Relaxed surfaces of AlF3 (R-3c)

Miller indices refer to the conventional cell with roughly a = 4.9 Å, c = 12.4 Å. A slab's termination, or an adsorbate's site, needn't be the most stable one. Unless it was free, the lattice is the bulk crystal's, which may come from another functional.

A (01-12) slab (6 Al and 18 F atoms), relaxed in r2SCAN:
24
Lattice="4.8845 0 0 0 5.0267 0 0 0 24.4251" pbc="T T F"
F 2.017 2.731 6.954
F 3.607 4.239 8.332
F 3.928 1.681 8.36
Al 2.473 2.799 8.554
Al 4.883 0.298 8.859
F 1.417 1.333 8.991
F 1.086 3.949 8.976
F 2.859 2.861 10.414
F 4.381 0.351 10.518
F 1.02 1.871 11.89
F 1.416 4.381 11.88
Al 0 0.421 12.213
Al 2.442 2.934 12.213
F 3.468 1.487 12.545
F 3.865 3.997 12.535
F 0.503 0.491 13.907
F 2.026 3.007 14.011
F 3.799 1.919 15.449
F 3.467 4.535 15.435
Al 0.002 0.544 15.566
Al 2.411 3.069 15.871
F 1.277 1.629 16.093
F 0.956 4.187 16.066
F 2.868 3.137 17.471

A (01-12) slab (6 Al and 18 F atoms), relaxed in r2SCAN with the first 8 atoms held:
24
Lattice="4.8845 0 0 0 5.0267 0 0 0 22.9765" pbc="T T F"
F 1.01 1.602 10.462
F 1.432 4.115 10.462
Al 0 0.14 10.764
Al 2.442 2.654 10.764
F 3.453 1.192 11.066
F 3.874 3.705 11.066
F 0.422 0.21 12.515
F 2.021 2.724 12.515
F 3.795 1.416 6.687
F 3.532 3.929 6.687
F 1.36 1.15 7.138
F 1.083 3.663 7.138
Al 4.832 0.037 7.231
Al 2.494 2.551 7.231
F 4.474 0.074 8.891
F 2.853 2.587 8.891
F 3.822 1.683 13.857
F 3.505 4.196 13.857
Al 4.839 0.283 14.419
Al 2.488 2.796 14.419
F 1.371 1.391 14.592
F 1.071 3.905 14.592
F 4.25 0.344 16.026
F 3.076 2.857 16.026

A (10-10) slab (16 Al and 48 F atoms), relaxed in r2SCAN:
64
Lattice="4.8845 0 0 0 12.4834 0 0 0 24.4701" pbc="T T F"
F 2.032 2.526 6.082
F 2.853 8.768 6.082
F 4.391 5.124 7.418
F 0.494 11.366 7.418
Al 2.563 2.012 7.52
Al 2.321 8.254 7.52
F 3.957 1.034 7.564
F 0.928 7.276 7.564
F 1.447 1.065 8.404
F 3.438 7.307 8.404
F 2.898 3.205 8.703
Al 4.845 6.122 8.678
F 1.986 9.446 8.703
Al 0.039 12.364 8.678
F 1.48 5.247 9.099
F 3.404 11.488 9.099
F 3.887 5.23 9.929
F 0.997 11.472 9.929
F 4.473 1.047 10.062
F 0.412 7.288 10.062
Al 2.448 4.204 10.178
Al 2.437 10.445 10.178
F 1.027 3.114 10.418
F 3.858 9.355 10.418
F 3.448 3.093 11.181
F 1.437 9.335 11.181
Al 0.012 2.059 11.488
Al 4.872 8.3 11.488
F 1.989 5.183 11.601
F 2.895 11.424 11.601
F 1.451 1.041 11.874
F 3.434 7.283 11.874
F 3.893 1.039 12.596
F 0.991 7.281 12.596
F 0.453 3.14 12.869
F 4.431 9.381 12.869
Al 2.454 0.022 12.982
Al 2.43 6.264 12.982
F 3.879 5.229 13.289
F 1.005 11.471 13.289
F 1.416 5.209 14.052
F 3.469 11.45 14.052
Al 4.879 4.119 14.292
Al 0.006 10.36 14.292
F 2.03 1.034 14.408
F 2.854 7.276 14.408
F 3.44 3.092 14.541
F 1.445 9.334 14.541
F 0.962 3.076 15.371
F 3.923 9.317 15.371
Al 2.482 2.2 15.792
F 4.428 5.118 15.767
Al 2.403 8.442 15.792
F 0.456 11.359 15.767
F 3.889 1.015 16.066
F 0.996 7.257 16.066
F 1.515 1.046 16.906
F 3.37 7.288 16.906
Al 0.121 0.069 16.95
Al 4.763 6.31 16.95
F 2.936 3.198 17.052
F 1.948 9.44 17.052
F 0.41 5.796 18.388
F 4.474 12.038 18.388

A (11-20) slab (10 Al and 30 F atoms), relaxed in r2SCAN:
40
Lattice="5.0267 0 0 0.2804 7.0034 0 0 0 25.7097" pbc="T T F"
F 1.727 0.45 6.684
F 3.44 3.052 6.684
F 2.724 5.253 7.698
Al 2.464 0.015 8.083
Al 2.703 3.486 8.083
F 2.583 1.751 8.659
F 1.135 3.753 8.902
F 4.313 6.752 8.902
F 3.73 3.824 9.473
F 1.717 6.681 9.473
F 0.07 1.751 10.047
Al 5.001 0.004 10.428
Al 0.166 3.497 10.428
F 0.21 5.253 10.832
F 3.513 0.281 11.382
F 1.654 3.22 11.382
F 1.012 0.286 11.891
F 4.155 3.216 11.891
F 2.724 5.253 12.456
Al 2.513 0 12.855
Al 2.654 3.502 12.855
F 2.583 1.751 13.253
F 1.153 3.787 13.819
F 4.295 6.718 13.819
F 3.653 3.783 14.328
F 1.794 6.722 14.328
F 0.07 1.751 14.878
Al 5.141 3.506 15.281
Al 0.306 6.999 15.281
F 0.21 5.253 15.663
F 3.59 0.322 16.236
F 1.577 3.179 16.236
F 0.994 0.251 16.808
F 4.173 3.251 16.808
F 2.724 5.253 17.051
Al 2.604 3.517 17.626
Al 2.843 6.988 17.626
F 2.583 1.751 18.012
F 1.867 3.951 19.026
F 3.58 6.554 19.026

A (10-14) slab (10 Al and 30 F atoms), relaxed in r2SCAN:
40
Lattice="4.8845 0 0 0 7.009 0 0 0 26.0432" pbc="T T F"
F 1.696 0.539 6.658
F 3.189 4.044 6.658
Al 2.4 0.351 8.128
Al 2.485 3.856 8.128
F 2.878 2.096 8.232
F 2.007 5.6 8.232
F 0.951 3.49 8.981
F 3.934 6.994 8.981
F 1.406 0.622 9.563
F 3.478 4.126 9.563
Al 4.86 0.219 10.537
Al 0.024 3.724 10.537
F 4.452 1.979 10.558
F 0.433 5.484 10.558
F 1.489 3.371 11.506
F 3.396 6.876 11.506
F 0.966 0.45 12.042
F 3.919 3.954 12.042
Al 2.442 0.101 13.022
F 2.859 1.853 13.022
Al 2.442 3.605 13.022
F 2.026 5.357 13.022
F 0.966 3.256 14.001
F 3.919 6.76 14.001
F 1.489 0.334 14.537
F 3.396 3.839 14.537
F 4.452 1.727 15.485
Al 4.86 3.486 15.506
F 0.433 5.231 15.485
Al 0.024 6.991 15.506
F 1.406 3.084 16.48
F 3.478 6.588 16.48
F 0.951 0.216 17.062
F 3.934 3.72 17.062
F 2.878 1.61 17.812
F 2.007 5.115 17.812
Al 2.4 3.354 17.916
Al 2.485 6.859 17.916
F 1.696 3.166 19.385
F 3.189 6.671 19.385
